Relaxed surfaces of MgRhSb (F-43m)

Miller indices refer to the conventional cell with roughly a = 6.2 Å. A slab's termination, or an adsorbate's site, needn't be the most stable one. Unless it was free, the lattice is the bulk crystal's, which may come from another functional.

A (111) slab (4 Mg, 4 Rh and 4 Sb atoms), relaxed in r2SCAN+rVV10 with the first 6 atoms held:
12
Lattice="4.3709 0 0 -2.1854 3.7853 0 0 0 26.8309" pbc="T T F"
Mg 2.185 1.262 10.739
Rh 0 0 11.631
Sb 0 2.524 12.523
Mg 0 0 14.308
Rh 0 2.524 15.2
Sb 2.185 1.262 16.092
Mg 0 2.524 7.237
Rh 2.185 1.262 8.144
Sb 0 0 8.919
Mg 0 2.524 17.843
Rh 2.185 1.262 18.764
Sb 0 0 19.536

A (110) slab (7 Mg, 7 Rh and 7 Sb atoms), relaxed in r2SCAN+rVV10:
21
Lattice="4.3709 0 0 0 6.1814 0 0 0 27.4527" pbc="T T F"
Sb 0 0.096 7.194
Mg 0 3.092 7.162
Rh 2.185 1.493 7.324
Rh 0 4.654 9.281
Sb 2.185 3.082 9.369
Mg 2.185 6.177 9.402
Mg 0 3.093 11.507
Sb 0 6.159 11.537
Rh 2.185 1.538 11.579
Sb 2.185 3.105 13.726
Rh 0 4.607 13.726
Mg 2.185 6.152 13.726
Rh 2.185 1.538 15.873
Mg 0 3.093 15.946
Sb 0 6.159 15.916
Sb 2.185 3.082 18.084
Mg 2.185 6.177 18.05
Rh 0 4.654 18.172
Rh 2.185 1.493 20.129
Sb 0 0.096 20.259
Mg 0 3.092 20.29

A (331) slab (10 Mg, 10 Rh and 10 Sb atoms), relaxed in r2SCAN+rVV10 with the first 12 atoms held:
30
Lattice="4.3709 0 0 2.1854 9.5261 0 0 0 27.812" pbc="T T F"
Mg 4.371 4.011 11.424
Rh 2.185 2.507 11.779
Sb 4.371 1.003 12.133
Mg 2.185 7.521 12.842
Rh 4.371 6.017 13.197
Sb 2.185 4.512 13.551
Mg 2.185 1.504 14.261
Rh 0 0 14.615
Sb 4.371 8.022 14.97
Mg 4.371 5.014 15.679
Rh 2.185 3.51 16.033
Sb 4.371 2.006 16.388
Mg 4.371 3.012 7.3
Rh 2.185 1.472 7.632
Sb 4.371 0.061 7.862
Mg 2.185 6.504 8.539
Rh 4.371 5.004 9.057
Sb 2.185 3.522 9.259
Mg 2.185 0.517 10.011
Rh 2.185 8.532 10.301
Sb 4.371 7.045 10.715
Mg 2.185 8.577 17.114
Rh 4.371 7.05 17.468
Sb 2.185 5.526 17.784
Mg 2.185 2.506 18.469
Rh 4.371 1.041 18.92
Sb 4.371 9.085 19.173
Mg 4.371 6.09 19.943
Rh 2.185 4.467 20.136
Sb 4.371 3.138 20.534

A (100) slab (10 Mg, 10 Rh and 10 Sb atoms), relaxed in r2SCAN+rVV10:
30
Lattice="6.1814 0 0 0 6.1814 0 0 0 29.7934" pbc="T T F"
Rh 1.545 4.636 7.366
Mg 3.126 0.036 8.683
Sb 3.047 3.135 8.737
Mg 6.146 3.055 8.683
Sb 0.043 6.137 8.737
Rh 1.545 1.545 10.224
Rh 4.636 4.636 10.225
Sb 3.094 0.003 11.795
Mg 3.086 3.094 11.789
Sb 6.178 3.088 11.795
Mg 0.004 6.178 11.789
Rh 4.636 1.545 13.345
Rh 1.545 4.636 13.36
Sb -0.001 0 14.897
Mg 3.091 0 14.897
Sb 3.091 3.091 14.897
Mg 6.181 3.091 14.897
Rh 1.545 1.545 16.434
Rh 4.636 4.636 16.448
Mg 0.004 0.003 18.005
Mg 3.086 3.087 18.005
Sb 6.178 3.094 17.999
Sb 3.094 6.178 17.999
Rh 4.636 1.545 19.568
Rh 1.545 4.636 19.57
Sb 0.043 0.045 21.057
Sb 3.047 3.046 21.057
Mg 6.146 3.126 21.11
Mg 3.126 6.146 21.11
Rh 1.545 1.545 22.428
